Relaxed structures: Fm-3m Yb(110) on F-43m CdTe(110)

3 cells of Yb(110) on 2 of CdTe(110), with [1-1-2] along [001]; the film is strained by −0.4% and −0.4% in the plane and +0.3% along its normal. The learned potential PET-MAD placed the film on the substrate, for up to three pairs of terminations. DFT then relaxed up to 6 Å on each side of the interface, with the rest of the substrate held and the rest of the film rigid, and the same atoms of each slab alone.

The interface (Cd20Te20Yb21), relaxed in r2SCAN+rVV10:
61
Lattice="0 6.5269 0 -9.2304 0 0 0 0 48" pbc="T T F"
Te -4.618 5.041 6.786
Te -0.002 5.041 6.786
Cd -6.927 3.733 7.593
Cd -2.311 3.733 7.593
Cd -4.616 6.459 9.207
Cd -0.001 6.459 9.207
Te -6.926 1.579 9.335
Te -2.31 1.579 9.335
Cd -6.923 3.264 11.597
Cd -2.308 3.264 11.597
Te -4.615 4.895 11.597
Te 0 4.895 11.597
Cd -4.615 0 13.905
Cd 0 0 13.905
Te -6.923 1.632 13.905
Te -2.308 1.632 13.905
Cd -6.923 3.264 16.212
Cd -2.308 3.264 16.212
Te -4.615 4.895 16.212
Te 0 4.895 16.212
Cd -4.615 0 18.52
Cd 0 0 18.52
Te -6.923 1.632 18.52
Te -2.308 1.632 18.52
Cd -6.923 3.264 20.828
Cd -2.308 3.264 20.828
Te -4.615 4.895 20.828
Te 0 4.895 20.828
Cd -4.615 0 23.135
Cd 0 0 23.135
Te -6.923 1.632 23.135
Te -2.308 1.632 23.135
Cd -6.899 3.597 25.208
Cd -2.314 3.263 25.37
Te -4.495 5.107 25.612
Te -0.066 5.078 25.595
Te -6.774 1.699 27.232
Yb -2.264 5.478 27.855
Te -2.327 2.162 28.241
Cd -5.669 4.34 28.691
Cd -8.251 6.142 28.743
Yb -8.661 3.03 29.216
Yb -4.995 0.891 29.509
Yb -3.535 3.72 31.001
Yb -1.096 0.585 31.054
Yb -6.955 5.257 31.388
Yb -6.951 2.033 32.772
Yb -3.921 0.043 33.085
Yb -0.728 4.128 33.053
Yb -0.795 0.993 34.738
Yb -3.872 3.169 34.738
Yb -6.949 5.345 34.738
Yb -6.951 2.078 36.757
Yb -0.797 4.254 36.757
Yb -3.874 6.43 36.757
Yb -0.8 0.987 38.688
Yb -3.877 3.163 38.688
Yb -6.954 5.338 38.688
Yb -6.952 2.074 40.669
Yb -0.799 4.249 40.669
Yb -3.876 6.425 40.669

The strained slab of Fm-3m Yb(110) alone (Yb21), relaxed in r2SCAN+rVV10:
21
Lattice="0 6.5269 0 -9.2304 0 0 0 0 25.6" pbc="T T F"
Yb -6.955 2.152 7.36
Yb -0.796 4.335 7.36
Yb -3.875 6.508 7.359
Yb -0.797 1.069 9.196
Yb -3.874 3.243 9.194
Yb -6.95 5.417 9.196
Yb -6.947 2.152 11.001
Yb -0.793 4.329 11.001
Yb -3.87 6.504 11
Yb -0.789 1.063 12.795
Yb -3.866 3.239 12.795
Yb -6.942 5.414 12.795
Yb -6.945 2.148 14.814
Yb -0.791 4.324 14.814
Yb -3.868 6.499 14.814
Yb -0.794 1.057 16.745
Yb -3.871 3.232 16.745
Yb -6.948 5.408 16.745
Yb -6.946 2.143 18.726
Yb -0.793 4.319 18.726
Yb -3.869 6.494 18.726
